Relaxed point defects in Ag3PSe4 (Pmn21)

Each is one defect in a periodic cell, named by the atoms that it adds and removes. Nearby atoms may have rearranged, and its site needn't be the most stable one. Unless it was free, the lattice is the bulk crystal's, which may come from another functional.

One interstitial N atom (Ag18NP6Se24, charge -1), loosely relaxed in r2SCAN:
49
Lattice="0 7.3405 -6.6768 7.9572 0 -6.6768 -7.9572 -7.3405 -6.6768" pbc="T T T"
N 0.094 -0.855 -18.397
Ag 1.74 2.036 -17.02
P -0.014 -1.227 -16.849
Se -0.092 0.663 -15.712
Ag 5.803 5.389 -14.175
Ag -2.366 -1.995 -13.825
Ag 2.343 -2.069 -13.68
P 4.011 1.426 -13.576
P -4.015 1.5 -13.603
Se -2.062 -4.628 -13.023
Se -2.162 2.581 -12.969
Se 2.191 2.602 -12.97
Ag 0.056 1.072 -12.929
Ag -0.043 -6.179 -12.579
Se -4.093 -0.486 -12.611
Se 4.047 -0.527 -12.531
Se -0.028 -1.506 -12.409
Ag -1.531 2.058 -10.473
Ag 6.414 2.158 -10.458
Ag -1.739 -5.138 -10.413
Ag 1.697 1.986 -10.447
P -0.04 -1.488 -10.187
Se 1.833 4.69 -9.852
Ag -4.168 -1.09 -9.802
Ag 3.982 6.275 -9.818
Se -1.903 -2.536 -9.576
Ag 3.847 -1.112 -9.618
Se 6.166 4.815 -9.64
Se 1.729 -2.668 -9.47
Se -6.263 -2.565 -9.485
Se -4.059 -5.835 -9.155
Se 0.012 0.488 -9.16
Se -3.887 1.445 -9.138
Se 4.057 1.477 -9.135
Ag 2.337 5.41 -7.42
Ag -2.169 -2.116 -7.012
Ag 2.548 -2.043 -6.996
P 4.088 1.501 -6.894
Ag 0.059 1.411 -6.289
Se -2.232 2.715 -6.281
Se -5.8 -4.688 -6.236
Se 2.328 2.731 -6.197
Se 0.059 4.992 -6.186
Se 0.133 -1.224 -5.918
Se 4.371 -0.506 -5.942
P 0.022 -1.429 -3.706
Ag 1.505 2.148 -3.718
Se -1.841 -2.602 -3.297
Se -0.053 0.437 -2.498

One interstitial N atom (Ag18NP6Se24, charge +1), loosely relaxed in r2SCAN:
49
Lattice="0 7.3405 -6.6768 7.9572 0 -6.6768 -7.9572 -7.3405 -6.6768" pbc="T T T"
Ag 1.67 1.732 -17.159
P 0.023 -1.585 -17.061
N 0.079 0.036 -16.719
Se -0.998 0.802 -15.48
Ag -2.244 -2.266 -13.858
Ag 5.721 5.212 -13.937
Ag 2.178 -2.123 -13.688
P -3.974 1.472 -13.574
P 4.017 1.463 -13.636
Ag 0.146 -6.566 -13.135
Se -1.941 -4.857 -13.015
Ag 0.026 1.267 -12.974
Se -2.236 2.745 -12.95
Se 2.243 2.668 -12.971
Se -3.782 -0.493 -12.604
Se 3.986 -0.51 -12.643
Se -0.058 -1.322 -12.508
Ag 1.795 2.043 -10.494
Ag 6.427 2.034 -10.513
Ag -1.503 2.126 -10.495
Ag -1.888 -4.699 -10.437
P -0.062 -1.401 -10.264
Ag -4.365 -0.795 -9.939
Ag 3.773 -1.267 -9.765
Se -1.813 4.781 -9.785
Ag 3.955 6.103 -9.814
Se 6.167 4.654 -9.713
Se 1.598 -2.783 -9.623
Se -6.141 -2.64 -9.553
Se -2.031 -2.221 -9.642
Se 1.786 4.633 -9.604
Se -3.988 -5.968 -9.162
Se 0.095 0.56 -9.229
Se 4.127 1.318 -9.189
Se -3.95 1.661 -9.195
Ag 2.514 -2.092 -7.236
Ag 2.567 5.293 -7.189
Ag -2.111 -1.96 -7.058
P 4.146 1.399 -6.966
Ag 0.158 1.218 -6.363
Se -5.819 -4.798 -6.288
Se -2.122 2.598 -6.343
Se 2.388 2.652 -6.332
Se 0.185 -1.402 -5.88
Se 4.139 -0.556 -5.92
Se 0.139 5.538 -5.915
Ag 1.685 2.132 -3.86
P 0.06 -1.483 -3.662
Se 0.141 0.483 -2.612

One interstitial N atom (Ag18NP6Se24, charge -2, atomic moments summing to 0.7 μB), loosely relaxed in r2SCAN:
49
Lattice="0 7.3405 -6.6768 7.9572 0 -6.6768 -7.9572 -7.3405 -6.6768" pbc="T T T"
Ag 1.736 1.947 -17.677
P -0.244 -1.601 -16.862
N -0.862 -0.326 -16.207
Se 0.001 1.29 -15.956
Ag -2.335 -2.407 -13.755
P -3.951 1.443 -13.765
Ag 5.613 5.116 -13.772
Ag 2.23 -1.952 -13.636
P 3.931 1.317 -13.647
Ag 0.072 1.196 -13.26
Ag 0.053 -6.59 -13.117
Se -2.226 2.673 -13.083
Se -2.083 -4.928 -12.752
Se 2.266 2.583 -12.766
Se -3.856 -0.496 -12.668
Se -0.128 -1.324 -12.455
Se 3.966 -0.609 -12.275
Ag 6.444 1.746 -10.68
Ag -1.925 2.005 -10.562
Ag -5.859 -4.865 -10.311
Ag 2.081 1.983 -10.256
P -0.176 -1.297 -10.217
Ag -1.995 -4.523 -10.074
Ag -4.507 -0.214 -10.025
Ag 3.762 -1.499 -9.65
Se -2.221 -1.977 -9.59
Se 6.226 4.197 -9.567
Se -1.744 4.705 -9.624
Ag 4.12 5.744 -9.592
Se 1.406 -2.717 -9.493
Se -6.108 -2.288 -9.531
Se 1.785 4.593 -9.489
Se -3.857 -6.266 -9.264
Se -0.034 0.73 -9.35
Se -4.151 2.284 -9.292
Se 4.205 1.103 -9.016
Ag 2.499 -2.25 -7.115
Ag -2.243 -1.923 -6.97
Ag 2.402 5.17 -6.977
P 4.065 1.334 -6.809
Se -5.867 -4.767 -6.743
Ag -0.005 0.907 -6.561
Se -2.161 2.46 -6.378
Se 2.202 2.491 -6.273
Se 0.141 -1.613 -5.787
Se 4.02 -0.624 -5.758
Se -0.007 5.57 -5.786
P 0.067 -1.493 -3.549
Se 0.251 0.512 -2.649

One interstitial N atom (Ag18NP6Se24, atomic moments summing to 0.7 μB), loosely relaxed in r2SCAN:
49
Lattice="0 7.3405 -6.6768 7.9572 0 -6.6768 -7.9572 -7.3405 -6.6768" pbc="T T T"
N -0.043 -0.069 -17.45
P -0.03 -1.693 -17.3
Ag 1.981 2.465 -17.095
Se 0.045 1.051 -15.992
Ag 5.711 5.355 -13.988
Ag -2.334 -2.234 -13.81
Ag 2.157 -2.174 -13.685
P 3.967 1.416 -13.606
P -3.97 1.471 -13.641
Ag 0.056 -6.762 -13.082
Ag -0.001 1.117 -13.145
Se -1.958 -4.797 -12.972
Se 2.171 2.611 -12.969
Se -2.176 2.666 -13.043
Se 3.936 -0.571 -12.635
Se -3.853 -0.478 -12.575
Se -0.064 -1.393 -12.43
Ag -1.615 2.167 -10.552
Ag 1.758 1.987 -10.459
Ag 6.398 2.054 -10.534
Ag -1.911 -4.863 -10.348
P -0.061 -1.327 -10.204
Ag -4.256 -1.052 -9.878
Ag 3.882 -0.951 -9.844
Se 6.148 4.68 -9.681
Ag 3.907 6.034 -9.725
Se -6.244 -2.639 -9.57
Se 1.703 4.606 -9.569
Se -1.912 -2.355 -9.533
Se 1.743 -2.433 -9.455
Se -3.962 -6.052 -9.184
Se -0.062 0.648 -9.194
Se -3.931 1.443 -9.167
Se 4.085 1.548 -9.123
Ag 2.51 5.326 -7.172
Ag -2.106 -2.002 -6.974
Ag 2.539 -2.104 -6.944
P 4.131 1.474 -6.89
Se -5.863 -4.837 -6.36
Ag 0.086 1.24 -6.303
Se -2.207 2.602 -6.336
Se 2.352 2.642 -6.213
Se 0.075 5.003 -6.05
Se 4.247 -0.492 -5.857
Se 0.157 -1.366 -5.799
Ag 1.647 2.063 -3.737
P -0.008 -1.461 -3.582
Se -1.901 -2.549 -3.122
Se -0.019 0.483 -2.496

One interstitial B atom (Ag18BP6Se24, charge +3), relaxed in r2SCAN:
49
Lattice="0 7.3405 -6.6768 7.9572 0 -6.6768 -7.9572 -7.3405 -6.6768" pbc="T T T"
Ag 1.774 2.01 -17.032
P 0.08 -1.412 -16.612
Se 0.079 0.551 -15.639
Ag 5.291 5.153 -14.178
Ag -1.627 -2.628 -13.947
Ag 2.223 -1.496 -13.653
P -3.875 1.455 -13.626
P 4.023 1.582 -13.612
Ag -0.045 1.534 -12.863
Se 2.263 2.783 -12.919
Se -2.416 2.795 -12.769
Se -2.171 -4.814 -12.741
Se -0.149 -1.098 -12.489
Se 4.191 -0.332 -12.511
Se -4.019 -0.634 -12.431
B -5.911 -0.032 -12.38
Se -7.45 -1.294 -12.253
Ag 1.638 2.005 -10.463
Ag 6.33 2.132 -10.545
P -0.042 -1.468 -10.283
Ag -1.443 2.16 -10.276
Ag -1.555 -5.256 -10.222
Ag 3.808 6.207 -9.88
Se 1.785 -2.68 -9.782
Ag 3.743 -0.915 -9.756
Se 6.126 4.831 -9.818
Se -1.833 -2.634 -9.662
Se 1.719 4.648 -9.675
Ag -4.078 -1.203 -9.486
Se -6.205 -2.715 -9.229
Se -3.86 1.421 -9.166
Se -3.931 -5.932 -9.128
Se 0.075 0.426 -9.14
Se 4.011 1.642 -9.113
Ag 2.332 -2.014 -7.269
Ag 2.669 5.045 -7.335
Ag -2.2 -1.907 -7.2
Ag 6.766 0.207 -6.861
P 3.962 1.535 -6.9
Se -2.132 2.773 -6.355
Se -6.11 -5.525 -6.317
Ag -0.022 1.219 -6.336
Se 2.174 2.647 -6.176
Se 4.076 -0.521 -5.97
Se 0.093 -1.364 -5.892
P -0.039 -1.456 -3.675
Ag 1.676 2.067 -3.692
Se -1.918 -2.551 -3.242
Se -0.086 0.495 -2.599

One interstitial B atom (Ag18BP6Se24, charge +1), loosely relaxed in r2SCAN:
49
Lattice="0 7.3405 -6.6768 7.9572 0 -6.6768 -7.9572 -7.3405 -6.6768" pbc="T T T"
P -0.003 -1.708 -17.003
Ag 1.788 1.519 -17.04
Se -0.515 0.398 -16.597
Ag 0.308 1.305 -14.354
Ag 5.65 5.253 -13.944
Ag -2.273 -2.296 -13.794
Ag 2.624 -2.158 -13.577
P 4.053 1.496 -13.608
P -3.821 1.556 -13.612
Se -1.772 2.465 -13.134
Se -1.995 -4.893 -13.03
Se 2.124 2.473 -12.939
Se 1.412 -4.409 -12.626
Se -3.718 -0.51 -12.648
Se 4.129 -0.426 -12.467
Se -0.027 -1.287 -12.239
B 1.041 -2.857 -11.638
Ag -1.521 2.271 -10.592
Ag -2.479 -4.431 -10.546
Ag 6.259 1.919 -10.47
Ag 1.774 1.977 -10.398
Ag -5.741 -5.063 -10.313
P -0.358 -1.135 -9.986
Ag -4.327 -0.702 -10.026
Se 1.386 -2.708 -9.657
Ag 3.972 5.843 -9.749
Se 6.213 4.465 -9.589
Se 1.673 4.599 -9.554
Ag 3.611 -1.363 -9.48
Se -6.083 -2.56 -9.426
Se -2.193 -2.145 -9.371
Se -3.707 -6.233 -9.159
Se -3.899 1.753 -9.174
Se 4 1.217 -9.124
Se -0.12 0.781 -9.017
Ag 2.533 5.394 -7.2
P 4.027 1.443 -6.898
Ag 7.446 0.285 -6.815
Ag -2.292 -2.339 -6.662
Ag 2.53 -2.301 -6.55
Se -2.169 2.703 -6.272
Se 2.323 2.722 -6.225
Ag 0.126 1.325 -6.129
Se 0.147 5.272 -5.86
Se 0.098 -1.297 -5.835
Se 4.209 -0.514 -5.807
P 0.023 -1.415 -3.619
Se -1.885 -2.499 -3.103
Se 0.197 0.586 -2.679

One interstitial B atom (Ag18BP6Se24, charge -1), loosely relaxed in r2SCAN:
49
Lattice="0 7.3405 -6.6768 7.9572 0 -6.6768 -7.9572 -7.3405 -6.6768" pbc="T T T"
Ag 1.453 2.296 -17.028
P 0.031 -1.394 -16.866
Se 0.112 0.493 -15.678
Ag 2.533 -1.798 -13.875
P 4.028 1.526 -13.75
Ag 5.981 5.158 -13.752
Ag -1.541 -2.671 -13.705
P -3.974 0.567 -13.727
Se -3.987 -1.504 -13.231
Ag 0.357 -5.817 -12.932
Ag -0.054 1.389 -12.873
Se 2.265 2.629 -12.787
Se 5.742 2.731 -12.778
Se -2.139 -4.962 -12.59
Se 4.077 -0.322 -12.487
Se 0.126 -1.189 -12.402
Se -7.95 -1.034 -12.399
B -3.944 1.988 -12.428
Ag -4.106 -1.107 -10.474
Se -3.951 1.462 -10.49
Ag -1.363 2.367 -10.472
Ag 6.429 2.089 -10.351
Ag 1.612 1.959 -10.324
P -0.07 -1.38 -10.185
Ag 3.879 5.997 -10.161
Ag -1.532 -5.098 -9.939
Ag 3.747 -0.84 -9.842
Se -6.125 -2.569 -9.585
Se -1.915 -2.495 -9.624
Se 1.654 4.647 -9.615
Se 6.21 4.729 -9.627
Se 1.731 -2.515 -9.491
Se -3.968 -6.233 -9.162
Se -0.168 0.545 -9.062
Se 4.004 1.68 -9.008
Ag -2.383 -1.97 -7.095
Ag 1.474 4.651 -7.038
Ag 2.011 -2.225 -6.928
P 4.029 1.383 -6.806
Se -2.17 -4.486 -6.349
Se -5.627 -4.282 -6.271
Ag -0.042 1.387 -6.253
Se 3.997 -0.709 -6.124
Se 2.285 2.468 -5.884
Se -0.087 -1.199 -5.745
P -0.107 -1.428 -3.546
Ag 1.552 2.09 -3.351
Se -1.975 -2.481 -2.967
Se -0.119 0.443 -2.307

One interstitial B atom (Ag18BP6Se24, charge -3), loosely relaxed in r2SCAN:
49
Lattice="0 7.3405 -6.6768 7.9572 0 -6.6768 -7.9572 -7.3405 -6.6768" pbc="T T T"
P -0.109 -1.532 -16.77
Se -1.991 -2.49 -16.018
Se 0.032 0.482 -15.826
P -2.892 1.183 -13.759
Ag 5.561 5.103 -13.789
Ag -2.325 -1.308 -13.651
P 4.195 1.312 -13.663
Ag 2.603 -2.402 -13.352
Se -1.454 2.895 -13.337
Se -2.118 -4.753 -13.066
Ag 0.428 1.001 -12.967
Ag -0.12 -6.458 -12.853
Se 2.47 2.567 -12.834
B -4.366 1.186 -12.457
Se 0.063 -1.515 -12.417
Se -4.639 -0.859 -12.343
Se 4.103 -0.512 -12.313
Ag -1.352 2.159 -10.834
Ag 1.305 -5.153 -10.592
Ag -1.654 -5.323 -10.529
Se -3.916 1.615 -10.466
Ag 1.571 1.995 -10.37
P -0.146 -1.452 -10.2
Ag 6.216 2.24 -10.176
Se 1.735 4.715 -9.926
Se -2.014 -2.529 -9.755
Se -1.84 4.674 -9.676
Ag 3.874 6.552 -9.737
Ag -4.255 -0.914 -9.579
Ag 3.799 -1.33 -9.544
Se 1.574 -2.717 -9.439
Se -6.341 -2.676 -9.239
Se -3.848 -5.594 -9.107
Se -0.202 0.502 -9.14
Se 3.885 1.303 -9.068
Ag 2.317 5.348 -7.601
Ag -2.513 -2.002 -7.257
Ag 2.288 -2.196 -6.953
P 4.001 1.462 -6.839
Se -5.95 -4.982 -6.435
Ag 0.178 1.352 -6.24
Se -2.078 2.595 -6.099
Se 2.316 2.738 -6.093
Se -0.064 -1.232 -5.875
Se 3.991 -0.539 -5.861
Se -0.134 5.658 -5.63
P -0.115 -1.404 -3.664
Ag 1.589 2.141 -3.548
Se -0.061 0.461 -2.456

One interstitial B atom (Ag18BP6Se24, charge -2, atomic moments summing to 0.7 μB), loosely relaxed in r2SCAN:
49
Lattice="0 7.3405 -6.6768 7.9572 0 -6.6768 -7.9572 -7.3405 -6.6768" pbc="T T T"
P -0.06 -1.532 -16.808
Se -1.886 -2.505 -15.986
Se 0.023 0.48 -15.845
P -2.953 1.391 -13.783
Ag 5.476 5.086 -13.764
Ag -1.989 -0.896 -13.717
P 4.14 1.274 -13.661
Se -1.417 2.956 -13.357
Se -2.179 -4.721 -13.059
Ag 0.335 0.888 -12.962
Ag -0.187 -6.42 -12.861
Se 2.368 2.493 -12.87
Se -4.375 -0.859 -12.532
B -4.385 1.235 -12.474
Se 0.147 -1.645 -12.372
Se 4.087 -0.542 -12.302
Ag -1.344 2.191 -10.834
Ag 1.304 -5.114 -10.593
Ag -1.633 -5.274 -10.541
Se -3.928 1.642 -10.507
Ag 1.601 1.968 -10.377
P -0.132 -1.477 -10.161
Ag 6.239 2.199 -10.173
Se -2.034 -2.514 -9.763
Se 1.74 4.696 -9.837
Ag -4.277 -0.873 -9.708
Se -1.822 4.664 -9.629
Ag 3.845 6.409 -9.562
Ag 3.801 -1.357 -9.537
Se 1.569 -2.729 -9.362
Se -6.253 -2.649 -9.329
Se -3.842 -5.657 -9.16
Se -0.203 0.502 -9.16
Se 3.898 1.271 -9.071
Ag 2.06 5.261 -7.403
Ag -2.497 -1.918 -7.301
Ag 2.341 -2.216 -6.868
P 3.972 1.443 -6.843
Ag -5.326 -2.431 -6.727
Se -5.991 -5.007 -6.469
Ag 0.076 1.322 -6.218
Se -2.161 2.583 -6.08
Se 2.244 2.684 -6.122
Se -0.037 -1.271 -5.847
Se 4.013 -0.514 -5.784
Se -0.145 5.692 -5.676
P -0.095 -1.428 -3.638
Ag 1.541 2.141 -3.595
Se -0.031 0.446 -2.436

One interstitial B atom (Ag18BP6Se24, atomic moments summing to 0.7 μB), loosely relaxed in r2SCAN:
49
Lattice="0 7.3405 -6.6768 7.9572 0 -6.6768 -7.9572 -7.3405 -6.6768" pbc="T T T"
P -0.117 -1.525 -16.99
Se -0.14 0.403 -15.892
Ag -2.456 -2.209 -14.021
Ag 5.791 5.198 -13.863
Ag 2.105 -2.2 -13.686
P 3.964 1.385 -13.719
P -3.967 1.435 -13.601
Ag 0.09 -6.238 -13.075
Se -2.075 -4.71 -12.99
Ag 0.047 1.141 -13.023
Se -2.153 2.58 -12.976
Se 2.244 2.531 -12.812
Se -0.192 -1.441 -12.594
Se -3.866 -0.534 -12.589
Ag 6.3 1.955 -10.659
Ag -1.715 -5.26 -10.418
P -0.363 -1.599 -10.376
Ag 1.603 1.646 -10.412
Ag -1.84 2.089 -10.388
Ag 1.202 -4.935 -10.325
Ag 4.381 -0.436 -10.241
B 1.061 -2.769 -9.962
Se 6.001 4.646 -9.86
Ag -4.321 -1.122 -9.847
Se -2.203 -2.674 -9.733
Ag 3.785 6.118 -9.677
Se 1.685 4.548 -9.566
Se -6.348 -2.721 -9.541
Se 2.718 -2.351 -9.25
Se -0.274 0.338 -9.25
Se -4.21 1.408 -9.234
Se -4.038 -5.978 -9.145
Se 3.942 1.804 -9.114
Ag -2.104 -2.225 -7.167
Ag 2.42 5.235 -7.119
P 4.061 1.492 -6.893
Ag 2.475 -2.169 -6.598
Se -2.14 2.527 -6.498
Ag 0.138 1.16 -6.336
Se -5.741 -4.747 -6.154
Se -3.932 -0.645 -6.151
Se 2.282 2.648 -6.152
Se 4.271 -0.452 -5.871
Se 0.075 5.867 -5.86
Se 0.063 -1.425 -5.825
Ag 1.566 2.036 -3.698
P -0.022 -1.545 -3.585
Se -1.914 -2.557 -3.075
Se -0.098 0.437 -2.559

One interstitial B atom (Ag18BP6Se24, charge +2, atomic moments summing to 0.7 μB), loosely relaxed in r2SCAN:
49
Lattice="0 7.3405 -6.6768 7.9572 0 -6.6768 -7.9572 -7.3405 -6.6768" pbc="T T T"
Ag 1.826 2.108 -16.996
P 0.012 -1.397 -16.552
Se 0.014 0.628 -15.732
Ag 5.37 5.183 -14.113
Ag -2.119 -2.277 -13.86
P -3.681 1.273 -13.708
P 4.041 1.592 -13.622
Ag 2.283 -1.545 -13.541
Se -2.077 -4.789 -12.973
Se 2.24 2.763 -12.968
Ag -0.046 1.442 -12.93
Se -2.371 2.793 -12.806
Se -0.137 -1.188 -12.473
Se 4.214 -0.29 -12.457
B -5.787 -0.411 -12.408
Se -7.464 -1.508 -12.193
Se -3.993 -1.128 -12.114
Ag -1.644 -5.329 -10.477
Ag 1.617 2.06 -10.496
Ag 6.283 2.289 -10.481
Ag -1.507 2.101 -10.394
P -0.034 -1.442 -10.26
Ag 3.742 6.617 -9.926
Se 1.848 -2.619 -9.807
Se 1.802 4.77 -9.799
Se 5.985 4.977 -9.765
Ag 3.835 -0.937 -9.723
Se -1.727 -2.692 -9.564
Ag -4.117 -1.395 -9.381
Se -3.98 -5.541 -9.188
Se 0.062 0.475 -9.151
Se -3.854 1.315 -9.152
Se 3.973 1.635 -9.165
Se -6.381 -2.766 -9.072
Ag 2.766 5.151 -7.491
Ag 2.305 -2.013 -7.253
Ag -2.285 -1.965 -7.125
P 3.977 1.569 -6.946
Ag 6.94 0.198 -6.72
Se -2.107 2.785 -6.361
Se -5.923 -5.881 -6.268
Ag 0.041 1.27 -6.331
Se 2.213 2.71 -6.203
Se 4.071 -0.475 -6.011
Se 0.052 -1.324 -5.906
P -0.045 -1.398 -3.685
Ag 1.593 2.067 -3.749
Se -1.876 -2.561 -3.209
Se -0.16 0.536 -2.595
